Relaxed structures from a DFT study of the reaction Cl* + H* → HCl(g) (recombinative desorption; both atoms leave one Ge atom) with both atoms from the first of two neighbouring top atoms that aren't dimerised (GeH-Cl and GeH-H) on otherwise H-covered Si(001)-2×1, with its top two layers of Ge

They can include metastable forms and reference structures, such as a clean host or a free molecule. Learned potentials proposed many of the starting structures, and made any amorphous part.

A slab (Ge32H48Si80), relaxed in r2SCAN+rVV10 with the first 64 atoms held:
160
Lattice="15.3748 0 0 0 15.3748 0 0 0 25" pbc="T T F"
H 1.922 0.789 6
H 5.766 0.789 6
H 9.609 0.789 6
H 13.453 0.789 6
H 1.922 3.055 6
H 5.766 3.055 6
H 9.609 3.055 6
H 13.453 3.055 6
H 1.922 4.633 6
H 5.766 4.633 6
H 9.609 4.633 6
H 13.453 4.633 6
H 1.922 6.899 6
H 5.766 6.899 6
H 9.609 6.899 6
H 13.453 6.899 6
H 1.922 8.476 6
H 5.766 8.476 6
H 9.609 8.476 6
H 13.453 8.476 6
H 1.922 10.742 6
H 5.766 10.742 6
H 9.609 10.742 6
H 13.453 10.742 6
H 1.922 12.32 6
H 5.766 12.32 6
H 9.609 12.32 6
H 13.453 12.32 6
H 1.922 14.586 6
H 5.766 14.586 6
H 9.609 14.586 6
H 13.453 14.586 6
Si 1.922 1.922 6.968
Si 5.766 1.922 6.968
Si 9.609 1.922 6.968
Si 13.453 1.922 6.968
Si 1.922 5.766 6.968
Si 5.766 5.766 6.968
Si 9.609 5.766 6.968
Si 13.453 5.766 6.968
Si 1.922 9.609 6.968
Si 5.766 9.609 6.968
Si 9.609 9.609 6.968
Si 13.453 9.609 6.968
Si 1.922 13.453 6.968
Si 5.766 13.453 6.968
Si 9.609 13.453 6.968
Si 13.453 13.453 6.968
Si 0 1.922 8.327
Si 3.844 1.922 8.327
Si 7.687 1.922 8.327
Si 11.531 1.922 8.327
Si 0 5.766 8.327
Si 3.844 5.766 8.327
Si 7.687 5.766 8.327
Si 11.531 5.766 8.327
Si 0 9.609 8.327
Si 3.844 9.609 8.327
Si 7.687 9.609 8.327
Si 11.531 9.609 8.327
Si 0 13.453 8.327
Si 3.844 13.453 8.327
Si 7.687 13.453 8.327
Si 11.531 13.453 8.327
Si 3.869 0 9.683
Si 7.66 0 9.683
Si 11.555 0 9.685
Si 15.348 0 9.686
Si 3.871 3.843 9.683
Si 7.664 3.845 9.687
Si 11.547 3.847 9.69
Si 15.353 3.842 9.68
Si 3.872 7.687 9.683
Si 7.659 7.687 9.683
Si 11.561 7.687 9.679
Si 15.353 7.687 9.683
Si 3.871 11.531 9.683
Si 7.664 11.53 9.687
Si 11.547 11.528 9.69
Si 15.353 11.533 9.68
Si 1.921 0 10.975
Si 9.607 0 10.974
Si 1.924 3.842 10.973
Si 9.602 3.86 10.997
Si 1.925 7.687 10.974
Si 9.615 7.687 10.964
Si 1.923 11.533 10.973
Si 9.602 11.515 10.997
Si 5.764 0 11.11
Si 13.451 0 11.114
Si 5.766 3.843 11.109
Si 13.455 3.833 11.101
Si 5.764 7.687 11.113
Si 13.454 7.687 11.107
Si 5.767 11.532 11.109
Si 13.455 11.541 11.101
Si 1.922 1.921 12.29
Si 9.603 1.923 12.291
Si 1.927 5.764 12.286
Si 9.588 5.799 12.312
Si 1.927 9.61 12.286
Si 9.587 9.576 12.312
Si 1.922 13.453 12.29
Si 9.604 13.452 12.291
Si 5.767 1.921 12.498
Si 13.451 1.922 12.505
Si 5.785 5.761 12.497
Si 13.47 5.755 12.482
Si 5.784 9.614 12.498
Si 13.47 9.62 12.482
Si 5.767 13.454 12.498
Si 13.451 13.453 12.505
Ge 0.085 1.922 13.802
Ge 3.761 1.921 13.799
Ge 7.768 1.929 13.804
Ge 11.44 1.919 13.802
Ge 11.459 5.713 13.775
Ge 0.091 5.761 13.798
Ge 3.771 5.762 13.79
Ge 7.763 5.869 13.844
Ge 7.763 9.506 13.844
Ge 0.091 9.613 13.798
Ge 3.77 9.613 13.79
Ge 11.458 9.662 13.775
Ge 7.768 13.446 13.804
Ge 0.085 13.453 13.802
Ge 3.761 13.453 13.799
Ge 11.44 13.455 13.803
Ge 0.686 0 15.125
Ge 3.161 0 15.123
Ge 8.363 0 15.125
Ge 10.838 0 15.127
Ge 0.69 3.842 15.124
Ge 3.165 3.846 15.12
Ge 10.816 3.83 15.133
Ge 8.34 3.88 15.1
Ge 0.692 7.687 15.116
Ge 3.171 7.688 15.111
Ge 11.219 7.687 15.105
Ge 0.691 11.532 15.125
Ge 3.166 11.528 15.12
Ge 8.34 11.495 15.1
Ge 10.815 11.545 15.133
Ge 7.826 7.687 15.518
H 9.645 7.685 15.618
H 0.087 -0.001 16.539
H 3.757 0.001 16.538
H 7.771 -0.001 16.542
H 11.441 0.001 16.539
H 0.09 3.848 16.538
H 3.761 3.847 16.535
H 7.775 3.849 16.529
H 11.437 3.856 16.537
H 0.095 7.687 16.531
H 3.765 7.689 16.528
H 11.899 7.688 16.483
H 0.091 11.525 16.538
H 3.761 11.528 16.535
H 7.774 11.526 16.529
H 11.437 11.52 16.537
